Relaxed structures: I4/mmm Tb2O2Te(101) on Fd-3m Si(100)

4 cells of Tb2O2Te(101) on 7 of Si(100), with [13-1] along [01-3]; the film is strained by +3.3% and −2.2% in the plane and +0.1% along its normal. The learned potential PET-MAD placed the film on the substrate, for up to three pairs of terminations. DFT then relaxed up to 6 Å on each side of the interface, with the rest of the substrate held and the rest of the film rigid, and the same atoms of each slab alone.

The interface (14 H, 48 O, 119 Si, 48 Tb and 24 Te atoms), relaxed in r2SCAN+rVV10:
253
Lattice="3.8403 7.6806 0 -11.5209 3.8403 0 0 0 60.48" pbc="T T F"
H -1.918 1.659 7.412
H -9.598 5.5 7.412
H -5.758 5.5 7.412
H -1.918 5.5 7.412
H 1.923 5.5 7.412
H -5.758 9.34 7.412
H -1.918 9.34 7.412
H -9.606 3.691 8.562
H -5.766 3.69 8.562
H -1.926 3.691 8.562
H -9.606 7.531 8.562
H -5.766 7.531 8.562
H -1.926 7.531 8.562
H 1.915 7.531 8.562
Si -5.761 2.223 8.786
Si -1.921 2.223 8.786
Si -9.601 6.063 8.786
Si -5.761 6.063 8.786
Si -1.921 6.063 8.786
Si 1.92 6.063 8.786
Si -5.761 9.904 8.786
Si -3.842 1.895 10.077
Si -0.001 1.895 10.077
Si -7.682 5.736 10.077
Si -3.842 5.736 10.077
Si -0.001 5.736 10.077
Si -7.682 9.576 10.077
Si -3.842 9.576 10.077
Si -7.68 3.818 11.433
Si -3.84 3.818 11.433
Si 0 3.818 11.433
Si -7.68 7.658 11.433
Si -3.84 7.658 11.433
Si 0 7.658 11.433
Si -7.68 11.498 11.433
Si -9.601 3.842 12.789
Si -5.761 3.842 12.789
Si -1.921 3.842 12.789
Si 1.92 3.842 12.789
Si -5.761 7.683 12.789
Si -1.921 7.683 12.789
Si 1.92 7.683 12.789
Si -5.76 1.92 14.144
Si -1.92 1.92 14.144
Si -9.601 5.76 14.144
Si -5.76 5.76 14.144
Si -1.92 5.76 14.144
Si 1.92 5.76 14.144
Si -5.76 9.601 14.144
Si -3.84 1.92 15.502
Si 0 1.92 15.502
Si -7.681 5.76 15.502
Si -3.84 5.76 15.502
Si 0 5.76 15.502
Si -7.681 9.601 15.502
Si -3.84 9.601 15.502
Si 0 0 16.859
Si -7.681 3.84 16.859
Si -3.84 3.84 16.859
Si 0 3.84 16.859
Si -7.681 7.681 16.859
Si -3.84 7.681 16.859
Si 0 7.681 16.859
Si -9.601 3.84 18.217
Si -5.76 3.84 18.217
Si -1.92 3.84 18.217
Si 1.92 3.84 18.217
Si -5.76 7.681 18.217
Si -1.92 7.681 18.217
Si 1.92 7.681 18.217
Si -5.76 1.92 19.575
Si -1.92 1.92 19.575
Si -9.601 5.76 19.575
Si -5.76 5.76 19.575
Si -1.92 5.76 19.575
Si 1.92 5.76 19.575
Si -5.76 9.601 19.575
Si -3.84 1.92 20.933
Si 0 1.92 20.933
Si -7.681 5.76 20.933
Si -3.84 5.76 20.933
Si 0 5.76 20.933
Si -7.681 9.601 20.933
Si -3.84 9.601 20.933
Si 0 0 22.29
Si -7.681 3.84 22.29
Si -3.84 3.84 22.29
Si 0 3.84 22.29
Si -7.681 7.681 22.29
Si -3.84 7.681 22.29
Si 0 7.681 22.29
Si -9.601 3.84 23.648
Si -5.76 3.84 23.648
Si -1.92 3.84 23.648
Si 1.92 3.84 23.648
Si -5.76 7.681 23.648
Si -1.92 7.681 23.648
Si 1.92 7.681 23.648
Si -5.76 1.92 25.006
Si -1.92 1.92 25.006
Si -9.601 5.76 25.006
Si -5.76 5.76 25.006
Si -1.92 5.76 25.006
Si 1.92 5.76 25.006
Si -5.76 9.601 25.006
Si -3.828 1.839 26.328
Si -3.846 9.71 26.318
Si -0.002 1.97 26.374
Si -7.687 5.734 26.374
Si 0.008 5.686 26.389
Si -3.836 5.77 26.377
Si -7.692 9.645 26.394
Si -3.831 3.749 27.648
Si -3.804 7.813 27.613
Si 0.077 7.604 27.707
Si -7.691 7.669 27.679
Si -0.03 0.096 27.753
Si -7.669 3.855 27.835
Si 0.052 3.815 27.863
Si -5.723 7.696 28.919
Si -1.88 7.764 28.946
Si -5.668 3.847 29.13
Si -1.982 3.772 29.08
Si -9.675 3.878 29.149
Si 1.925 7.636 29.226
Si -9.492 7.66 29.244
Si -2.629 5.818 29.875
Si -5.058 5.857 30.154
Si -6.242 9.512 30.268
Si -5.095 1.846 30.41
Si -8.631 9.569 30.438
Si -2.62 1.901 30.465
Si -8.849 5.77 30.455
O 2.659 5.989 32.115
Tb 0.403 6.596 32.22
Tb -10.579 3.722 32.259
Tb -6.766 4.64 32.368
Tb -3.278 5.685 32.549
O -8.534 3.344 32.664
O -4.694 4.065 32.717
O -1.063 5.188 32.682
Te -1.983 8.664 32.851
Te -1.917 1.692 33.002
Te -9.681 6.475 33.409
Te -5.727 7.396 33.749
O 0.874 6.087 34.323
O -6.875 10.733 34.347
O -6.746 4.023 34.547
Tb -8.531 9.289 34.523
O -2.936 4.952 34.638
Tb -4.598 10.247 34.649
Tb -0.767 4.486 34.67
Tb -4.595 3.459 34.764
Tb -11.006 4.575 35.989
Tb -7.176 5.595 36.004
Tb 0.506 7.492 36.023
Tb -3.406 6.533 36.061
O -8.876 4.069 36.291
O -1.143 6.042 36.301
O 2.671 6.922 36.253
O -5.015 5.032 36.372
Te -2.098 2.603 37.14
Te 1.704 3.638 37.124
Te -2.119 9.324 37.122
Te -5.98 8.453 37.397
O -10.909 4.11 38.172
O -7.069 5.07 38.172
O -3.228 6.03 38.172
O 0.612 6.99 38.172
Tb -8.735 3.588 38.498
Tb -4.895 4.548 38.498
Tb -1.055 5.508 38.498
Tb 2.786 6.468 38.498
Tb 0.189 1.844 39.712
Tb -7.491 6.644 39.712
Tb -3.651 7.605 39.712
Tb 0.189 8.565 39.712
O -9.159 5.164 40.038
O -5.319 6.124 40.038
O -1.478 7.084 40.038
O 2.362 8.044 40.038
Te -6.366 2.798 40.973
Te -2.526 3.758 40.973
Te 1.314 4.718 40.973
Te -6.367 9.519 40.973
O 0.265 1.396 41.911
O -7.415 6.196 41.911
O -3.575 7.156 41.911
O 0.265 8.117 41.911
Tb -9.082 4.715 42.237
Tb -5.242 5.675 42.237
Tb -1.401 6.635 42.237
Tb 2.439 7.595 42.237
Tb -3.998 2.011 43.451
Tb -0.157 2.971 43.451
Tb -7.838 7.771 43.451
Tb -3.998 8.731 43.451
O -1.825 1.49 43.776
O -9.506 6.29 43.776
O -5.665 7.25 43.776
O -1.825 8.21 43.776
Te -6.713 3.925 44.712
Te -2.873 4.885 44.712
Te 0.967 5.845 44.712
Te -6.713 10.645 44.712
O -3.922 1.562 45.65
O -0.081 2.522 45.65
O -7.762 7.323 45.65
O -3.922 8.283 45.65
Tb -1.748 1.041 45.975
Tb -9.428 5.841 45.975
Tb -5.588 6.801 45.975
Tb -1.748 7.761 45.975
Tb -4.344 3.137 47.19
Tb -0.504 4.097 47.19
Tb -8.184 8.898 47.19
Tb -4.344 9.858 47.19
O -2.172 2.616 47.515
O 1.669 3.576 47.515
O -6.012 8.377 47.515
O -2.172 9.337 47.515
Te -10.9 4.091 48.45
Te -7.06 5.051 48.45
Te -3.219 6.011 48.45
Te 0.621 6.971 48.45
O -4.238 2.687 49.373
O -0.398 3.647 49.373
O -8.078 8.448 49.373
O -4.238 9.408 49.373
Tb -2.052 2.13 49.644
Tb -9.733 6.931 49.644
Tb -5.892 7.891 49.644
Tb -2.052 8.851 49.644
Tb -8.471 3.265 50.986
Tb -4.631 4.225 50.986
Tb -0.79 5.185 50.986
Tb 3.05 6.145 50.986
O -6.298 2.757 51.171
O -2.458 3.717 51.171
O 1.383 4.677 51.171
O -6.298 9.477 51.171
Te 0.305 1.273 52.193
Te -7.375 6.073 52.193
Te -3.535 7.033 52.193
Te 0.305 7.993 52.193
Tb -6.12 2.076 53.143
Tb -2.28 3.036 53.143
O -4.431 3.46 53.128
Tb 1.56 3.996 53.143
O -0.591 4.42 53.128
Tb -6.12 8.796 53.143
O -8.272 9.221 53.128
O -4.431 10.181 53.128

The strained slab of I4/mmm Tb2O2Te(101) alone (48 O, 48 Tb and 24 Te atoms), relaxed in r2SCAN+rVV10:
120
Lattice="3.8403 7.6806 0 -11.5209 3.8403 0 0 0 34.56" pbc="T T F"
O -8.681 3.292 6.97
Tb -10.834 3.741 6.952
O -4.841 4.253 6.97
Tb -6.994 4.7 6.952
O -1 5.212 6.97
Tb -3.153 5.661 6.953
O 2.84 6.173 6.97
Tb 0.686 6.621 6.952
Te -1.899 1.64 7.904
Te -9.579 6.44 7.901
Te -5.739 7.4 7.905
Te -1.899 8.36 7.902
O -6.813 4.007 8.927
O -2.973 4.968 8.927
O 0.868 5.928 8.927
O -6.813 10.728 8.927
Tb -4.637 3.482 9.1
Tb -0.796 4.442 9.1
Tb -8.477 9.242 9.099
Tb -4.637 10.202 9.1
Tb -11.06 4.645 10.458
Tb -7.22 5.605 10.458
Tb -3.38 6.565 10.458
Tb 0.461 7.525 10.458
O -8.873 4.076 10.736
O -5.032 5.036 10.736
O -1.192 5.996 10.736
O 2.648 6.956 10.736
Te -2.178 2.677 11.667
Te 1.664 3.637 11.666
Te -6.018 8.437 11.668
Te -2.176 9.397 11.666
O -10.939 4.143 12.609
O -7.098 5.103 12.609
O -3.258 6.064 12.609
O 0.582 7.024 12.609
Tb -8.765 3.622 12.935
Tb -4.925 4.582 12.935
Tb -1.085 5.542 12.935
Tb 2.756 6.502 12.935
Tb 0.16 1.878 14.149
Tb -7.521 6.678 14.149
Tb -3.681 7.638 14.149
Tb 0.159 8.598 14.149
O -9.189 5.197 14.475
O -5.349 6.157 14.475
O -1.508 7.117 14.475
O 2.332 8.078 14.475
Te -6.396 2.832 15.41
Te -2.556 3.792 15.41
Te 1.284 4.752 15.41
Te -6.396 9.552 15.41
O 0.235 1.43 16.348
O -7.445 6.23 16.348
O -3.605 7.19 16.348
O 0.235 8.15 16.348
Tb -9.112 4.748 16.674
Tb -5.271 5.708 16.674
Tb -1.431 6.668 16.674
Tb 2.409 7.628 16.674
Tb -4.027 2.044 17.888
Tb -0.187 3.004 17.888
Tb -7.868 7.805 17.888
Tb -4.027 8.765 17.888
O -1.855 1.524 18.213
O -9.536 6.324 18.213
O -5.695 7.284 18.213
O -1.855 8.244 18.213
Te -6.743 3.958 19.149
Te -2.903 4.918 19.149
Te 0.938 5.878 19.149
Te -6.743 10.679 19.149
O -3.951 1.596 20.087
O -0.111 2.556 20.087
O -7.792 7.356 20.087
O -3.951 8.316 20.087
Tb -1.778 1.074 20.412
Tb -9.458 5.875 20.412
Tb -5.618 6.835 20.412
Tb -1.778 7.795 20.412
Tb -4.374 3.171 21.627
Tb -0.534 4.131 21.627
Tb -8.214 8.931 21.627
Tb -4.374 9.891 21.627
O -2.201 2.65 21.952
O 1.639 3.61 21.952
O -6.042 8.41 21.952
O -2.202 9.37 21.952
Te -10.93 4.125 22.887
Te -7.09 5.085 22.887
Te -3.249 6.045 22.887
Te 0.591 7.005 22.887
O -4.268 2.721 23.81
O -0.428 3.681 23.81
O -8.108 8.481 23.81
O -4.268 9.441 23.81
Tb -2.082 2.164 24.081
Tb -9.762 6.964 24.081
Tb -5.922 7.924 24.081
Tb -2.082 8.884 24.081
Tb -8.501 3.299 25.423
Tb -4.66 4.259 25.423
Tb -0.82 5.219 25.423
Tb 3.02 6.179 25.423
O -6.328 2.79 25.608
O -2.487 3.75 25.608
O 1.353 4.711 25.608
O -6.328 9.511 25.608
Te 0.276 1.306 26.63
Te -7.405 6.107 26.63
Te -3.565 7.067 26.63
Te 0.276 8.027 26.63
Tb -6.15 2.11 27.58
Tb -2.31 3.07 27.58
O -4.461 3.494 27.565
Tb 1.53 4.03 27.58
O -0.621 4.454 27.565
Tb -6.15 8.83 27.58
O -8.302 9.254 27.565
O -4.461 10.214 27.565
